Relaxed point defects in Gd12Al12O35 (Pm)

Each is one defect in a periodic cell, named by the atoms that it adds and removes. Nearby atoms may have rearranged, and its site needn't be the most stable one. Unless it was free, the lattice is the bulk crystal's, which may come from another functional.

One Gd vacancy (Al24Gd23O70, net moment 6 μB), relaxed in r2SCAN:
117
Lattice="7.4573 -7.4349 -0.0063 7.4573 7.4349 -0.0063 18.5281 0 11.1813" pbc="T T T"
O 9.129 -5.294 0.026
O 9.082 -2.181 0.019
O 13.278 -1.596 0.012
O 13.278 1.566 0.012
O 9.082 2.151 0.019
O 9.129 5.264 0.026
Gd 7.356 -3.792 0.088
Gd 11.004 -3.737 0.098
Gd 11.004 3.707 0.098
Gd 7.356 3.762 0.088
O 11.18 -5.886 1.648
O 12.827 -3.731 1.551
O 8.989 -0.015 1.648
O 16.421 -0.015 1.614
O 12.827 3.701 1.551
O 11.18 5.855 1.647
O 11.168 -1.603 1.653
O 11.168 1.573 1.653
Al 5.588 -1.877 1.841
Al 5.588 1.847 1.841
Al 9.308 -5.609 1.875
Al 9.296 -1.876 1.88
Al 13.044 -1.87 1.851
Al 9.296 1.846 1.88
Al 13.044 1.84 1.851
Al 9.308 5.579 1.875
O 9.634 -3.744 2.141
O 7.442 -2.156 2.112
O 14.904 -2.16 2.126
O 7.442 2.126 2.112
O 14.904 2.13 2.126
O 9.633 3.714 2.141
O 5.809 -0.015 2.152
O 13.225 -0.015 2.174
Gd 11.273 -0.015 3.537
Gd 18.796 -0.015 3.543
Gd 7.548 -0.015 3.647
Gd 15.033 -0.015 3.582
O 12.794 -5.304 3.731
O 12.809 -2.137 3.747
O 12.808 2.108 3.747
O 12.794 5.274 3.731
Gd 14.643 -3.766 3.781
O 9.531 -1.528 3.777
O 16.984 -1.482 3.803
O 9.531 1.498 3.777
O 16.985 1.451 3.804
Gd 14.643 3.736 3.782
Gd 11.098 -3.71 3.88
Gd 11.098 3.68 3.88
O 16.445 -3.762 5.197
O 16.445 3.732 5.197
O 20.213 -0.015 5.304
O 14.905 -5.942 5.381
O 14.945 -1.459 5.417
O 12.641 -0.015 5.392
O 14.944 1.43 5.417
O 14.905 5.912 5.381
Al 16.696 -5.507 5.589
Al 16.706 -2.052 5.572
Al 13.002 -1.85 5.618
Al 20.385 -1.827 5.643
Al 13.002 1.82 5.618
Al 20.385 1.797 5.643
Al 16.706 2.022 5.572
Al 16.696 5.477 5.589
O 18.543 -2.238 5.747
O 18.543 2.209 5.747
O 18.558 -5.32 5.844
O 13.343 -3.697 5.799
O 13.342 3.668 5.799
O 18.558 5.29 5.844
Gd 22.223 -0.015 7.333
O 16.475 -2.083 7.407
O 23.936 -2.121 7.424
Gd 14.891 -0.015 7.412
Gd 26.145 -0.015 7.364
O 16.474 2.053 7.407
O 23.936 2.091 7.424
O 20.653 -5.898 7.465
O 20.738 -1.747 7.456
O 20.738 1.717 7.456
O 20.653 5.868 7.465
Gd 18.455 -3.652 7.595
Gd 18.455 3.622 7.595
Gd 22.176 -3.711 7.666
Gd 22.176 3.681 7.666
O 20.209 -3.764 9.033
O 20.209 3.734 9.033
O 26.01 -1.565 9.089
O 23.794 -0.015 9.073
O 26.01 1.535 9.089
O 18.554 -1.72 9.216
O 16.335 -0.015 9.182
O 18.554 1.69 9.216
Al 24.17 -5.62 9.293
Al 20.384 -1.85 9.288
Al 24.135 -1.86 9.301
Al 27.868 -1.864 9.337
Al 20.384 1.82 9.288
Al 24.135 1.83 9.301
Al 27.868 1.834 9.337
Al 24.17 5.59 9.293
O 22.28 -5.307 9.545
O 24.423 -3.719 9.476
O 24.423 3.689 9.475
O 22.28 5.277 9.546
O 22.272 -2.159 9.571
O 20.668 -0.015 9.606
O 22.272 2.129 9.571
O 28.112 -0.015 9.658
Gd 18.633 -0.015 10.899
Gd 26.087 -0.015 11.037
Gd 22.416 -0.015 11.076
Gd 29.905 -0.015 11.107
O 24.365 -1.591 11.171
O 24.365 1.56 11.171
